Relaxed crystal structures

PdGeAs2 (P-3m1), relaxed in r2SCAN+rVV10:
{"group": "P-3m1", "cell": {"a": 3.946, "c": 5.615}, "sites": [["Pd", "1a", 0, 0, 0], ["Ge", "1b", 0, 0, 0.5], ["As", "2d", "1/3", "2/3", 0.221]]}

PdGeAs2 (P21/c), relaxed in r2SCAN+rVV10:
{"group": "P2_1/n", "cell": {"a": 8.596, "b": 8.567, "c": 8.573, "beta": 90.04}, "sites": [["Pd", "4e", 0.2508, 0.2506, 0.2486], ["Pd", "4e", 0.7519, 0.2509, 0.2501], ["Ge", "4e", 0.0001, 0.3535, 0.1458], ["As", "4e", 0.0002, 0.3514, 0.8568], ["Ge", "4e", 0.3547, 0.1447, -0.0005], ["As", "4e", 0.3514, 0.8571, 0.0009], ["As", "4e", 0.1463, -0.0009, 0.3502], ["As", "4e", 0.8539, 0.0004, 0.3502]]}

PdGeAs2 (R-3), relaxed in r2SCAN+rVV10:
{"group": "R-3", "cell": {"a": 8.583, "c": 10.573}, "sites": [["Ge", "3a", 0, 0, 0], ["Pd", "9e", 0.5, 0, 0], ["Ge", "6c", 0, 0, 0.383], ["As", "18f", 0.2519, -0.011, -0.1333]]}

PdGeAs2 (Pbcn), relaxed in r2SCAN+rVV10:
{"group": "Pbcn", "cell": {"a": 16.288, "b": 6.034, "c": 6.125}, "sites": [["Pd", "8d", 0.8425, 0.2593, 0.0489], ["As", "8d", 0.8848, 0.3615, 0.4222], ["As", "8d", 0.8029, 0.1302, 0.665], ["Ge", "8d", 0.9863, 0.1909, 0.946]]}

PdGeAs2 (Pbcn), no spin, relaxed in r2SCAN+rVV10:
{"group": "Pbcn", "cell": {"a": 16.351, "b": 6.1, "c": 6.139}, "sites": [["Pd", "8d", 0.8412, 0.2554, 0.0667], ["As", "8d", 0.878, 0.352, 0.4455], ["Ge", "8d", 0.797, 0.1221, 0.6916], ["As", "8d", 0.9866, 0.1916, 0.953]]}

PdGeAs2 (Pna21), relaxed in r2SCAN+rVV10:
{"group": "Pna2_1", "cell": {"a": 6.119, "b": 6.069, "c": 16.252}, "sites": [["Pd", "4a", 0.0485, 0.5106, 0.8425], ["Pd", "4a", 0.9468, 0.9923, 0.1587], ["Ge", "4a", 0.4219, 0.6127, 0.8808], ["As", "4a", 0.5681, 0.8924, 0.1199], ["As", "4a", 0.6684, 0.3788, 0.8023], ["As", "4a", 0.3292, 0.1241, 0.2013], ["Ge", "4a", 0.9536, 0.4438, 0.986], ["As", "4a", 0.0523, 0.0604, 0.0122]]}

PdGeAs2 (Pmc21), relaxed in r2SCAN+rVV10:
{"group": "Pmc2_1", "cell": {"a": 3.814, "b": 5.02, "c": 16.244}, "sites": [["Pd", "2a", 0, 0.0735, 0.8439], ["Pd", "2b", 0.5, 0.4166, 0.1592], ["Ge", "2a", 0, 0.8987, 0.9853], ["Ge", "2b", 0.5, 0.3628, 0.883], ["As", "2b", 0.5, 0.7687, 0.7996], ["As", "2b", 0.5, 0.5976, 0.0153], ["As", "2a", 0, 0.1179, 0.1203], ["As", "2a", 0, 0.7176, 0.2054]]}

PdGeAs2 (P212121), relaxed in r2SCAN+rVV10:
{"group": "P2_12_12_1", "cell": {"a": 16.237, "b": 12.138, "c": 6.122}, "sites": [["Pd", "4a", 0.8411, 0.2536, 0.0502], ["Pd", "4a", 0.1588, 0.9957, 0.9517], ["Pd", "4a", 0.8426, 0.9949, 0.552], ["Pd", "4a", 0.1575, 0.256, 0.4497], ["Ge", "4a", 0.8776, 0.3049, 0.4262], ["Ge", "4a", 0.9857, 0.2173, 0.9632], ["Ge", "4a", 0.879, 0.9457, 0.9281], ["Ge", "4a", 0.9868, 0.0331, 0.4638], ["As", "4a", 0.1184, 0.9442, 0.5765], ["As", "4a", 0.7998, 0.1855, 0.6691], ["As", "4a", 0.1995, 0.0596, 0.3345], ["As", "4a", 0.0131, 0.0257, 0.0629], ["As", "4a", 0.1169, 0.3059, 0.0745], ["As", "4a", 0.8009, 0.0633, 0.1729], ["As", "4a", 0.1982, 0.1918, 0.8311], ["As", "4a", 0.0119, 0.2252, 0.5621]]}

PdGeAs2 (Cc), relaxed in r2SCAN+rVV10:
{"group": "Cc", "cell": {"a": 16.662, "b": 6.085, "c": 6.163, "beta": 101.76}, "sites": [["Pd", "4a", 0.8454, 0.2619, 0.8624], ["Pd", "4a", 0.1573, 0.7396, 0.1269], ["Ge", "4a", 0.8787, 0.3622, 0.5051], ["As", "4a", 0.1225, 0.643, 0.4909], ["As", "4a", 0.8055, 0.1193, 0.2144], ["As", "4a", 0.1987, 0.8821, 0.7768], ["Ge", "4a", 0.9885, 0.1946, 0.0345], ["As", "4a", 0.0106, 0.8089, 0.9477]]}

PdGeAs2 (Pmc21), relaxed in r2SCAN+rVV10:
{"group": "Pmc2_1", "cell": {"a": 3.818, "b": 10.035, "c": 16.244}, "sites": [["Pd", "2a", 0, 0.0386, 0.8422], ["Pd", "2a", 0, 0.54, 0.8425], ["Pd", "2b", 0.5, 0.2132, 0.1574], ["Pd", "2b", 0.5, 0.7081, 0.158], ["Ge", "2a", 0, 0.4466, 0.9831], ["As", "2b", 0.5, 0.2963, 0.0134], ["Ge", "2b", 0.5, 0.1849, 0.8795], ["As", "2a", 0, 0.5634, 0.1159], ["As", "2a", 0, 0.9534, 0.9867], ["Ge", "2b", 0.5, 0.803, 0.0166], ["As", "2b", 0.5, 0.6873, 0.8828], ["Ge", "2a", 0, 0.0639, 0.1219], ["As", "2b", 0.5, 0.3903, 0.799], ["As", "2b", 0.5, 0.8856, 0.7956], ["As", "2a", 0, 0.3654, 0.2018], ["As", "2a", 0, 0.8584, 0.2036]]}

PdGeAs2 (P212121), relaxed in r2SCAN+rVV10:
{"group": "P2_12_12_1", "cell": {"a": 6.027, "b": 6.135, "c": 16.221}, "sites": [["Pd", "4a", 0.2284, 0.0356, 0.442], ["Pd", "4a", 0.2486, 0.4517, 0.7502], ["Ge", "4a", 0.1478, 0.6089, 0.9961], ["Ge", "4a", 0.2329, 0.0911, 0.0838], ["As", "4a", 0.1238, 0.5393, 0.6066], ["As", "4a", 0.1261, 0.1667, 0.2971], ["As", "4a", 0.1372, 0.0693, 0.7143], ["As", "4a", 0.171, 0.6496, 0.3958]]}
